Relaxed surfaces of Ta7Nb2Te (P21/c)

Miller indices refer to the conventional cell with roughly a = 26.4 Å, b = 4.6 Å, c = 6.7 Å, beta = 90.4°. A slab's termination, or an adsorbate's site, needn't be the most stable one. Unless it was free, the lattice is the bulk crystal's, which may come from another functional.

A (100) slab (8 Nb, 28 Ta and 4 Te atoms), relaxed in r2SCAN:
40
Lattice="4.6054 0 0 0 6.7339 0 0 0 37.8243" pbc="T T F"
Te 1.619 2.199 7.445
Te 0.684 5.565 7.445
Nb 1.152 0.515 9.618
Nb 3.543 2.198 9.603
Nb 1.151 3.882 9.618
Nb 3.365 5.565 9.603
Ta 3.454 0.515 11.924
Ta 1.155 2.198 11.933
Ta 3.454 3.882 11.924
Ta 1.147 5.565 11.933
Ta 3.454 2.199 14.231
Ta 3.454 5.565 14.231
Ta 1.152 0.515 14.253
Ta 1.151 3.882 14.253
Ta 3.455 0.516 16.581
Ta 1.151 2.199 16.579
Ta 3.453 3.883 16.581
Ta 1.152 5.566 16.579
Ta 1.152 0.516 18.903
Ta 3.455 2.199 18.921
Ta 1.15 3.883 18.903
Ta 3.453 5.566 18.921
Ta 3.453 0.517 21.245
Ta 1.152 2.2 21.244
Ta 3.455 3.884 21.245
Ta 1.151 5.567 21.244
Ta 1.152 0.517 23.593
Ta 3.455 2.2 23.571
Ta 1.151 3.884 23.593
Ta 3.453 5.567 23.571
Ta 3.458 0.517 25.891
Ta 1.151 2.201 25.9
Ta 3.45 3.884 25.891
Ta 1.152 5.568 25.9
Nb 1.241 0.518 28.221
Nb 3.455 2.201 28.207
Nb 1.062 3.885 28.221
Nb 3.453 5.568 28.207
Te 3.921 0.517 30.379
Te 2.987 3.884 30.379

A (100) slab (16 Nb, 56 Ta and 8 Te atoms), relaxed in r2SCAN with the first 44 atoms held:
80
Lattice="4.6054 6.7339 0 -4.6054 6.7339 0 0 0 37.8243" pbc="T T F"
Te 0.684 5.565 6.195
Te -2.987 8.932 6.195
Te 1.619 8.932 6.195
Te 0.684 12.299 6.195
Nb -1.062 2.198 8.353
Nb 1.151 3.882 8.368
Nb -1.241 5.565 8.353
Nb 3.365 5.565 8.353
Nb -3.453 7.249 8.368
Nb 1.152 7.249 8.368
Nb -1.062 8.932 8.353
Nb 1.151 10.616 8.368
Ta 1.155 2.198 10.683
Ta -1.151 3.882 10.674
Ta -3.458 5.565 10.683
Ta 1.147 5.565 10.683
Ta -1.152 7.249 10.674
Ta 3.454 7.249 10.674
Ta 1.155 8.932 10.683
Ta -1.151 10.616 10.674
Ta -1.151 2.199 12.981
Ta 1.151 3.882 13.003
Ta -1.152 5.565 12.981
Ta 3.454 5.565 12.981
Ta -3.453 7.249 13.003
Ta 1.152 7.249 13.003
Ta -1.151 8.932 12.981
Ta 1.151 10.616 13.003
Ta 1.151 2.199 15.329
Ta -1.152 3.883 15.331
Ta -3.453 5.566 15.329
Ta 1.152 5.566 15.329
Ta -1.151 7.25 15.331
Ta 3.455 7.25 15.331
Ta 1.151 8.933 15.329
Ta -1.152 10.617 15.331
Ta -1.15 2.199 17.671
Ta 1.15 3.883 17.653
Ta -1.152 5.566 17.671
Ta 3.453 5.566 17.671
Ta -3.453 7.25 17.653
Ta 1.152 7.25 17.653
Ta -1.15 8.933 17.671
Ta 1.15 10.617 17.653
Ta 1.151 2.2 19.998
Ta -1.151 3.884 19.997
Ta -3.454 5.567 19.998
Ta 1.151 5.567 19.998
Ta -1.152 7.251 19.996
Ta 3.454 7.25 19.997
Ta 1.152 8.933 19.998
Ta -1.151 10.618 19.996
Ta -1.15 2.2 22.326
Ta 1.151 3.884 22.349
Ta -1.152 5.569 22.326
Ta 3.452 5.566 22.326
Ta -3.455 7.251 22.349
Ta 1.151 7.25 22.349
Ta -1.15 8.935 22.325
Ta 1.153 10.617 22.349
Ta -1.155 3.885 24.646
Ta -1.147 7.253 24.646
Ta 3.457 7.25 24.646
Ta -1.156 10.618 24.647
Ta 1.151 2.202 24.651
Ta -3.454 5.568 24.652
Ta 1.152 5.568 24.65
Ta 1.152 8.934 24.651
Nb -1.151 2.2 26.962
Nb 1.055 3.886 26.978
Nb -1.154 5.572 26.962
Nb 3.454 5.565 26.962
Nb -3.365 7.253 26.974
Nb 1.244 7.251 26.976
Nb -1.15 8.936 26.962
Nb 1.065 10.617 26.973
Te -1.606 3.885 29.132
Te 3.915 7.248 29.133
Te -0.682 7.253 29.134
Te -1.627 10.617 29.134

A (100) slab with Cl added as an adsorbate (1 Cl, 16 Nb, 56 Ta and 8 Te atoms), relaxed in r2SCAN with the first 44 atoms held:
81
Lattice="4.6054 6.7339 0 -4.6054 6.7339 0 0 0 37.8243" pbc="T T F"
Te 0.684 5.565 6.195
Te -2.987 8.932 6.195
Te 1.619 8.932 6.195
Te 0.684 12.299 6.195
Nb -1.062 2.198 8.353
Nb 1.151 3.882 8.368
Nb -1.241 5.565 8.353
Nb 3.365 5.565 8.353
Nb -3.453 7.249 8.368
Nb 1.152 7.249 8.368
Nb -1.062 8.932 8.353
Nb 1.151 10.616 8.368
Ta 1.155 2.198 10.683
Ta -1.151 3.882 10.674
Ta -3.458 5.565 10.683
Ta 1.147 5.565 10.683
Ta -1.152 7.249 10.674
Ta 3.454 7.249 10.674
Ta 1.155 8.932 10.683
Ta -1.151 10.616 10.674
Ta -1.151 2.199 12.981
Ta 1.151 3.882 13.003
Ta -1.152 5.565 12.981
Ta 3.454 5.565 12.981
Ta -3.453 7.249 13.003
Ta 1.152 7.249 13.003
Ta -1.151 8.932 12.981
Ta 1.151 10.616 13.003
Ta 1.151 2.199 15.329
Ta -1.152 3.883 15.331
Ta -3.453 5.566 15.329
Ta 1.152 5.566 15.329
Ta -1.151 7.25 15.331
Ta 3.455 7.25 15.331
Ta 1.151 8.933 15.329
Ta -1.152 10.617 15.331
Ta -1.15 2.199 17.671
Ta 1.15 3.883 17.653
Ta -1.152 5.566 17.671
Ta 3.453 5.566 17.671
Ta -3.453 7.25 17.653
Ta 1.152 7.25 17.653
Ta -1.15 8.933 17.671
Ta 1.15 10.617 17.653
Ta 1.152 2.206 19.997
Ta -1.155 3.885 19.997
Ta -3.455 5.567 20.009
Ta 1.151 5.567 19.994
Ta -1.155 7.249 19.997
Ta 3.459 7.25 19.997
Ta 1.152 8.928 19.997
Ta -1.147 10.618 19.997
Ta -1.15 2.201 22.336
Ta 1.152 3.88 22.341
Ta -1.148 5.567 22.326
Ta 3.449 5.567 22.325
Ta -3.453 7.244 22.345
Ta 1.152 7.255 22.341
Ta -1.15 8.934 22.336
Ta 1.152 10.624 22.345
Ta 1.152 2.22 24.617
Ta 1.151 5.568 24.609
Ta 1.152 8.916 24.617
Ta -1.157 3.896 24.662
Ta -3.453 5.568 24.712
Ta -1.157 7.239 24.661
Ta 3.461 7.238 24.662
Ta -1.145 10.631 24.662
Nb -3.453 7.376 26.941
Nb 1.152 10.493 26.941
Nb -1.15 2.2 26.967
Nb 1.151 3.937 26.979
Nb -1.158 5.568 27.032
Nb 3.459 5.568 27.032
Nb 1.151 7.199 26.979
Nb -1.15 8.936 26.967
Cl -3.457 5.568 28.67
Te -0.607 3.793 29.174
Te -0.606 7.342 29.174
Te 2.905 7.343 29.175
Te -1.7 10.526 29.175
